Relaxed structures: amorphous Si63Sr37 oxynitride with 35% N

A learned potential made each cell by melting and quenching, and DFT then relaxed it at 0 K.

A cell of the glass, with its volume free (N20O37Si26Sr15), relaxed in r2SCAN+rVV10:
98
Lattice="11.1327 0 0 0 11.1327 0 0 0 11.1327" pbc="T T T"
Si 1.627 9.767 0.243
Sr 7.31 9.585 0.293
N 0.652 11.083 0.345
N 4.794 8.493 0.428
Si 10.867 1.34 0.504
Si 5.813 2.896 0.655
O 0.702 5.875 0.745
Si 4.09 0.687 0.752
O 7.278 2.177 0.898
O 8.49 5.653 0.939
Si 2.155 2.989 0.998
Sr 5.788 6.032 0.961
O 0.613 2.569 1.281
O 3.265 6.641 1.448
O 2.935 1.622 1.483
O 9.648 1.465 1.597
O 2.354 9.189 1.618
Si 3.754 8.257 1.73
Si 1.895 5.819 1.783
O 4.871 11.065 1.86
O 5.179 3.525 1.956
O 2.416 4.248 2.03
Si 8.07 1.335 2.114
O 7.706 10.937 2.083
Sr 10.159 7.586 2.271
O 7.34 7.954 2.769
O 1.356 6.462 3.192
N 4.496 8.216 3.281
O 10.335 9.847 3.365
O 5.998 5.822 3.493
N 7.939 2.135 3.558
Sr 8.172 4.675 3.597
Sr 0.027 2.115 3.652
Si 6.105 7.44 3.704
Sr 3.703 0.395 3.897
Sr 4.308 4.088 4.16
Sr 7.841 9.951 4.17
O 10.404 4.073 4.556
Si 1.681 6.961 4.727
O 5.404 1.834 4.81
Si 10.967 9.62 4.813
Si 7.017 1.903 4.94
O 2.506 2.352 4.9
N 9.538 6.515 4.926
N 1.198 8.563 4.868
Si 4.304 8.249 5.064
N 5.999 7.995 5.349
N 3.259 6.836 5.457
O 10.002 1.415 5.615
Si 10.556 5.282 5.585
N 0.931 10.888 5.561
N 3.686 9.705 5.741
O 7.397 3.332 5.833
N 0.99 5.866 5.816
N 9.707 9.255 5.913
N 7.465 0.576 5.988
Si 2.032 9.577 6.016
Si 9.243 7.695 6.051
Si 0.141 0.894 6.53
Si 2.539 2.665 6.5
Si 8.872 0.987 6.764
Si 2.455 5.816 6.77
N 3.02 4.233 6.887
O 0.971 2.201 7.037
O 10.082 4.944 7.194
Sr 5.309 0.352 7.356
O 3.321 1.657 7.548
Si 7.34 3.189 7.479
N 8.633 7.304 7.559
O 1.631 9.188 7.578
N 10.271 0.295 7.788
O 5.945 2.625 7.938
Si 8.91 5.725 8.018
Sr 6.162 7.794 7.975
N 8.576 2.135 8.051
O 7.604 4.719 8.092
N 2.294 6.537 8.316
Si 2.255 8.162 8.776
O 3.826 8.686 8.915
Sr 4.274 3.715 9.018
Sr 10.19 9.127 8.957
Sr 1.677 1.036 9.245
Si 9.493 1.089 9.152
O 5.793 10.044 9.475
Sr 0.76 5.017 9.634
O 9.449 5.777 9.609
O 8.746 10.997 9.876
N 10.484 2.044 10.134
N 1.408 8.7 10.133
O 7.128 7.016 10.178
Si 4.508 9.421 10.224
Sr 8.502 3.631 10.544
O 2.362 3.285 10.562
O 6.087 4.051 10.686
O 3.393 10.733 10.732
Si 8.577 6.684 10.804
O 4.899 1.764 10.959
O 9.373 8.042 11.121

A cell of the glass, with its volume free (N20O37Si26Sr15), relaxed in r2SCAN+rVV10:
98
Lattice="11.2465 0 0 0 11.2465 0 0 0 11.2465" pbc="T T T"
Sr 5.822 4.163 0.101
N 7.665 7.521 0.062
N 1.691 0.878 0.155
Si 0.479 2.105 0.195
O 0.375 8.565 0.197
N 4.512 0.264 0.508
Si 3.264 1.362 0.469
N 10.27 1.437 0.65
O 9.008 9.98 0.679
Si 8.757 2.134 0.877
N 1.267 3.604 0.94
Si 4.991 10.02 0.939
N 6.663 9.921 1.125
Sr 10.699 6.633 1.517
N 3.266 7.213 1.546
Si 7.239 7.008 1.681
Sr 1.41 10.056 1.731
Si 7.987 10.807 1.74
N 7.771 1.178 1.905
O 3.416 2.303 1.89
N 7.153 5.367 1.861
O 9.053 3.458 1.962
Si 2.285 3.453 2.264
O 4.252 9.632 2.411
O 5.919 7.604 2.522
O 3.172 4.753 2.72
O 8.468 7.625 2.656
Si 4.344 8.01 2.651
Si 8.006 4.358 2.819
Si 2.615 6.299 2.913
O 10.841 8.741 3.06
Sr 5.357 1.245 3.22
O 8.532 10.25 3.205
O 1.072 6.198 3.334
O 0.823 0.327 3.379
Si 9.302 8.826 3.42
O 1.373 2.967 3.547
Sr 9.747 1.205 3.84
O 7.142 3.405 3.946
N 3.51 7.379 3.993
O 8.823 5.088 4.119
Si 1.604 1.428 4.224
O 3.173 1.276 4.423
O 9.054 8.526 5.016
Si 8.099 3.953 5.243
Sr 7.115 6.984 5.226
O 5.777 0.293 5.321
Sr 11.227 4.476 5.252
Sr 0.685 8.672 5.389
O 5.062 8.942 5.516
O 0.668 1.67 5.568
O 9.272 2.96 5.621
Si 4.026 7.646 5.626
N 10.083 10.867 5.816
O 4.911 6.404 6.102
Si 9.015 9.693 6.262
Si 5.747 10.27 6.295
O 7.426 4.803 6.404
Si 0.118 0.426 6.62
Sr 3.905 1.433 6.62
O 2.765 7.916 6.589
O 10.928 6.666 6.715
N 7.314 9.735 6.743
O 1.428 10.677 6.661
O 0.638 3.854 7.475
O 4.882 10.638 7.644
N 9.361 8.806 7.693
Sr 1.82 6.017 7.914
N 11.022 1.164 8.106
Sr 5.627 5.352 8.082
Si 10.366 7.446 8.091
N 4.923 3.038 8.327
Si 7.733 9.01 8.267
Si 0.726 2.511 8.421
Sr 2.702 9.656 8.377
O 2.364 2.067 8.49
O 7.056 7.525 8.596
N 0.541 8.14 8.753
Sr 9.207 3.885 8.857
Si 3.529 3.034 9.192
N 9.499 6.475 9.175
N 7.633 9.965 9.64
Sr 6.129 0.922 9.687
O 2.659 4.389 9.652
O 7.304 5.165 9.806
Si 7.958 6.633 9.769
Sr 10.417 10.585 9.912
N 0.306 3.124 9.985
O 2.649 7.78 10.11
Si 0.965 7.599 10.286
O 4.713 6.142 10.579
O 3.939 2.465 10.683
Si 1.266 4.424 10.654
N 0.788 5.988 10.724
O 7.893 2.557 10.787
Si 3.84 7.328 11.149
Si 7.68 9.246 11.146
O 4.657 8.774 11.186

A cell of the glass, with its volume free (N20O38Si26Sr16), relaxed in r2SCAN+rVV10:
100
Lattice="11.2289 0 0 0 11.2289 0 0 0 11.2289" pbc="T T T"
O 5.519 1.027 0.133
Si 1.474 10.92 0.107
Si 4.446 10.897 0.115
O 6.717 3.489 0.185
Si 3.025 4.672 0.217
Sr 4.544 7.658 0.245
O 4.129 3.385 0.315
Sr 7.591 10.406 0.252
N 2.961 0.375 0.464
O 10.58 6.023 0.471
O 9.75 9.382 0.478
Si 10.321 1.312 0.685
O 1.678 3.937 0.692
N 7.746 6.807 0.736
Si 8.039 2.944 0.971
O 5.118 9.831 1.135
Si 9.108 5.949 1.167
O 0.991 9.95 1.331
O 8.858 4.32 1.351
O 3.413 5.674 1.517
Si 10.617 9.892 1.696
O 10.871 2.564 1.766
N 10.007 0.237 2.052
Sr 2.904 2.131 2.282
N 7.422 2.333 2.473
Sr 0.5 4.941 2.524
O 9.555 6.227 2.802
O 2.013 7.42 2.802
Si 10.746 1.473 3.015
N 10.727 8.785 2.973
O 4.82 1.138 3.144
Si 3.325 6.385 3.088
O 4.648 7.316 3.065
O 6.93 10.784 3.057
Si 6.406 1.069 3.209
Sr 6.888 6.437 3.285
N 1.037 1.086 3.511
Sr 4.427 9.861 3.538
Si 1.017 8.389 3.689
Si 9.897 7.538 3.761
Si 8.011 2.719 4.044
N 9.642 2.162 4.178
N 2.889 5.329 4.32
O 7.649 4.229 4.607
O 0.125 7.166 4.616
N 8.554 7.951 4.569
N 1.698 9.602 4.589
Si 1.242 0.006 4.763
O 6.998 1.592 4.759
Sr 8.408 10.455 4.924
O 10.918 0.091 5.568
Si 10.251 1.662 5.7
Si 3.574 4.809 5.809
N 2.322 0.761 5.868
O 0.287 2.683 5.887
N 5.165 4.394 5.945
O 6.84 6.495 5.87
Si 6.773 4.801 6.005
O 4.596 10.148 5.957
Si 8.226 7.476 6.186
O 2.585 3.578 6.376
Sr 0.279 5.205 6.534
Si 1.726 2.21 6.604
O 9.074 1.503 6.73
Si 3.548 11.108 6.718
Sr 0.418 8.802 6.843
N 7.815 8.968 6.905
N 9.361 6.495 6.973
O 3.232 5.894 7.199
N 7.496 4.321 7.429
Sr 6.626 1.657 7.483
O 4.255 0.975 7.629
O 2.611 10.032 7.692
Sr 5.588 8.706 7.889
Si 8.838 5.203 8.001
O 1.231 2.017 8.118
O 10.151 4.255 8.252
O 10.082 9.689 8.35
O 1.005 6.754 8.355
Si 8.421 9.522 8.412
Sr 5.312 4.9 8.572
Si 2.552 6.396 8.662
Sr 10.097 0.89 8.823
O 7.812 11.014 8.775
O 3.258 7.875 9.016
Si 2.971 9.509 9.21
O 5.323 2.699 9.347
Sr 3.021 1.791 9.511
O 8.49 5.801 9.552
N 7.981 8.52 9.697
O 5.97 6.803 9.797
N 4.388 10.079 9.847
N 3.01 5.381 9.937
Sr 10.559 7.905 10.054
O 1.607 9.749 10.087
Si 7.536 7.008 10.252
Sr 10.896 3.962 10.433
N 0.322 0.845 10.893
Si 5.476 2.614 10.921
N 8.962 1.957 11.168

A cell of the glass, with its volume free (N20O37Si26Sr15), relaxed in r2SCAN+rVV10:
98
Lattice="11.1484 0 0 0 11.1484 0 0 0 11.1484" pbc="T T T"
Sr 6.488 8.904 0.072
O 9.223 9.136 0.051
Si 2.263 9.783 0.181
N 7.187 0.64 0.274
O 4.5 7.477 0.35
O 9.957 0.496 0.417
O 9.723 5.665 0.493
Sr 1.046 1.823 0.6
Si 10.459 10.085 0.729
O 7.392 6.755 0.777
O 3.24 5.28 0.897
Si 8.597 1.309 0.983
N 8.905 2.959 1.119
O 2.588 8.878 1.572
Sr 5.521 5.189 1.721
Si 4.136 8.257 1.802
O 5.145 9.492 1.853
O 4.9 2.706 2.139
Sr 9.233 7.383 2.316
Sr 1.816 6.017 2.392
N 10.447 9.765 2.396
O 8.622 0.763 2.623
N 2.206 3.218 2.595
N 4.198 7.113 3.018
Sr 5.844 0.246 3.157
Si 3.661 2.536 3.176
Si 9.352 10.603 3.339
O 3.494 0.962 3.595
O 11.085 4.438 3.568
O 7.99 9.687 3.617
Si 0.998 3.103 3.682
Sr 8.817 3.086 3.703
N 0.157 1.713 3.9
Sr 1.8 10.394 4.039
O 6.696 2.133 4.333
N 7.832 7.104 4.327
O 6.714 4.643 4.436
N 4.188 3.505 4.609
Si 4.508 7.704 4.564
O 5.68 8.963 4.562
Si 7.304 8.656 4.713
N 1.076 6.555 4.758
O 9.932 10.91 4.862
Si 5.871 3.301 5.045
Si 0.319 5.144 5.068
O 1.521 3.848 5.249
Si 6.933 6.04 5.301
Si 10.805 1.13 5.371
N 3.225 8.424 5.384
O 5.385 6.642 5.54
Si 1.719 7.75 5.76
Si 3.111 3.693 5.899
O 0.607 8.911 5.945
O 10.235 5.001 6.036
O 9.701 1.919 6.222
O 7.674 9.004 6.242
O 0.963 0.602 6.29
O 6.1 0.374 6.528
Sr 9.579 7.353 6.577
O 3.002 2.326 6.725
N 6.015 3.263 6.75
O 7.621 5.783 6.734
O 3.29 4.971 6.906
Sr 5.128 9.407 7.101
Sr 8.616 10.978 7.068
Si 6.282 1.744 7.307
O 1.799 7.147 7.366
Si 2.023 1.26 7.452
Sr 9.107 3.699 7.81
Si 2.33 5.754 8.018
N 2.948 0.057 8.152
O 1.041 4.79 8.255
Sr 1.102 9.417 8.328
O 0.954 2.087 8.362
Sr 5.934 5.308 8.435
O 9.906 9.176 8.382
N 7.229 1.563 8.67
O 5.339 7.766 9.028
Si 1 3.475 9.299
O 7.69 10.037 9.303
N 3.173 6.129 9.449
O 8.419 7.382 9.597
Si 8.918 8.939 9.593
Si 3.621 10.78 9.632
O 5.316 10.941 9.61
Si 6.936 0.354 9.793
Si 3.996 7.595 9.907
N 3.143 9.081 9.92
N 8.13 4.678 9.974
N 10.702 3.406 10.123
N 2.441 3.412 10.165
O 4.995 4.362 10.455
Si 3.395 4.736 10.561
Si 8.341 6.136 10.748
Si 9.4 3.987 10.996
N 0.648 9.756 10.985
N 3.001 0.182 11.129
Sr 4.789 2.074 11.058

A cell of the glass, with its volume free (N20O37Si26Sr15), relaxed in r2SCAN+rVV10:
98
Lattice="11.1057 0 0 0 11.1057 0 0 0 11.1057" pbc="T T T"
Si 4.378 1.052 0.119
Si 7.355 1.691 0.087
N 1.056 3.239 0.369
Si 4.604 4.083 0.564
Si 1.602 4.771 0.557
O 3.225 4.93 0.578
O 2.113 7.845 0.636
Si 2.337 2.228 0.689
O 0.74 10.766 0.678
O 3.98 10.801 0.858
N 4.081 2.51 1.089
Sr 9.365 9.498 1.221
N 7.207 2.641 1.427
N 5.739 5.082 1.351
O 8.621 5.089 1.525
Si 7.211 4.239 1.825
O 1.05 5.623 1.839
Si 1.289 7.295 2.006
O 10.967 7.973 2.026
O 1.916 1.48 2.09
Si 1.043 0.076 2.215
O 10.597 0.476 2.756
Sr 4.049 9.342 2.759
N 8.246 7.551 2.936
Si 5.529 5.699 3.05
Si 8.536 5.905 3.05
Sr 5.48 1.911 3.295
O 2.194 7.527 3.289
O 1.825 10.29 3.287
O 4.26 4.729 3.532
N 7.08 4.906 3.465
N 5.483 7.303 3.557
Sr 0.256 3.636 3.875
O 9.8 5.481 3.949
Si 6.987 8.169 3.899
N 6.806 9.852 3.924
Si 10.219 0.47 4.365
Sr 10.421 7.851 4.383
O 4.665 0.006 4.614
O 8.924 1.517 4.599
O 9.846 10.103 4.857
Si 3.842 4.264 5.095
N 0.44 1.136 5.189
Si 6.105 10.64 5.233
N 4.521 2.773 5.372
N 2.172 4.438 5.367
Sr 3.033 7.166 5.406
O 7.547 7.71 5.527
Sr 2.598 11.039 5.632
O 4.571 5.413 5.993
N 6.687 1.168 6.128
Si 8.313 1.879 6.101
Sr 6.972 5.36 6.129
O 0.623 7.967 6.538
N 8.359 3.478 6.647
Si 5.29 2.159 6.685
N 6.014 9.736 6.671
Si 0.241 1.681 6.75
N 0.092 3.413 6.837
Si 1.55 4.238 6.911
Si 7.031 8.357 6.973
O 3.361 9.02 6.968
Sr 10.485 10.038 7.138
N 9.646 1.377 7.318
O 4.188 1.333 7.695
Si 9.661 3.189 7.661
O 1.451 5.735 7.653
N 5.747 7.455 7.716
Si 4.803 8.942 7.692
O 5.827 3.348 7.758
N 1.368 1 7.884
Si 0.67 7.161 7.915
O 2.576 3.439 8.03
N 8.295 8.867 7.969
Sr 4.183 5.38 8.294
Si 2.749 1.82 8.467
O 10.288 7.075 8.613
Sr 6.952 11.056 8.669
O 1.583 7.9 9.081
O 9.899 3.507 9.2
Si 6.543 3.742 9.201
O 7.202 5.189 9.204
Si 9.317 8.396 9.217
O 4.876 9.629 9.178
O 10.302 9.642 9.555
O 7.451 2.513 9.728
O 3.798 6.927 9.99
O 5.152 3.869 10.123
Sr 2.422 10.018 10.106
Sr 10.613 1.243 10.159
N 2.982 1.457 10.187
Sr 6.192 7.38 10.223
Si 2.264 7.046 10.321
Sr 9.589 5.458 10.425
O 1.232 5.765 10.393
O 8.61 7.796 10.544
O 5.915 0.933 10.771
O 8.445 0.524 11.058

A cell of the glass, with its volume free (N20O37Si26Sr15), relaxed in r2SCAN+rVV10:
98
Lattice="11.1448 0 0 0 11.1448 0 0 0 11.1448" pbc="T T T"
O 7.067 4.566 0.098
Si 9.644 10.753 0.097
Si 0.224 5.443 0.302
N 0.047 0.074 0.385
Sr 8.825 2.879 0.471
N 9.399 9.12 0.547
O 4.75 3.454 0.568
O 1.842 5.713 0.557
Si 6.78 6.077 0.785
N 2.58 10.687 0.754
Sr 6.255 11.034 0.757
O 8.662 0.503 1.001
N 8.284 6.929 1.035
Sr 3.933 7.168 1.013
Sr 0.755 8.604 1.207
Sr 2.275 3.49 1.826
N 10.747 4.818 1.804
Si 8.458 8.461 1.829
Si 5.167 2.657 1.977
N 4.38 1.213 2.219
N 5.967 6.048 2.264
Si 3.346 10.977 2.31
O 6.72 2.72 2.423
O 7.206 9.257 2.361
O 4.175 9.543 2.356
O 9.753 8.449 2.929
Sr 10.611 0.078 3.041
O 4.397 3.8 3.029
Si 0.117 5.585 3.173
O 1.198 6.895 3.168
N 2.085 0.011 3.538
Si 5.109 5.273 3.464
Sr 8.168 4.149 3.752
Sr 5.555 8.474 3.893
N 3.837 6.285 3.973
O 1.294 4.723 4.091
O 10.031 6.112 4.191
O 10.084 2.017 4.261
Si 2.247 6.16 4.304
Si 9.724 7.759 4.408
O 6.065 4.858 4.735
Sr 5.3 2.394 4.943
O 11.019 8.434 5.13
Si 2.598 10.762 5.112
O 4.297 10.768 5.06
O 8.689 10.951 5.055
N 8.338 8.056 5.246
Si 9.044 1.476 5.42
O 7.768 2.449 5.423
O 2.338 9.14 5.457
O 1.789 6.655 5.809
Si 8.084 9.608 5.845
O 6.439 9.697 5.972
Sr 0.852 2.826 6.089
Si 1.2 8.18 6.061
Si 5.241 10.754 6.404
N 2.085 0.466 6.524
O 5.851 1.022 6.683
O 3.832 3.648 6.688
O 9.828 1.429 6.818
Sr 5.308 5.612 6.888
Sr 9.358 6.753 7.449
O 8.751 9.662 7.364
O 10.646 4.687 7.495
O 0.7 8.279 7.576
N 4.265 10.244 7.715
Sr 11.091 10.828 7.877
Si 2.982 0.27 7.988
O 7.22 6.03 8.177
Sr 7.369 1.822 8.283
Si 3.959 3.256 8.268
O 5.637 8.052 8.378
O 3.606 1.683 8.496
O 0.516 2.476 8.564
Si 10.464 3.718 8.777
N 5.388 3.792 8.948
Si 5.334 9.602 8.882
Si 8.177 9.677 8.94
O 2.639 4.041 9.002
Sr 1.611 6.505 9.071
N 6.744 10.444 9.142
O 9.054 3.193 9.237
Si 6.72 7.112 9.271
N 2.096 10.86 9.406
N 8.277 8.026 9.467
O 9.334 10.669 9.599
Si 1.476 3.16 9.784
N 0.219 4.285 10.166
O 4.556 9.667 10.328
Si 5.922 3.512 10.523
O 2.387 8.281 10.545
Si 2.938 9.794 10.492
O 6.7 2.089 10.643
N 10.713 6.835 10.679
N 5.916 6.854 10.704
Si 9.236 7.589 10.858
Si 1.543 0.57 10.97
N 1.91 2.178 11.01
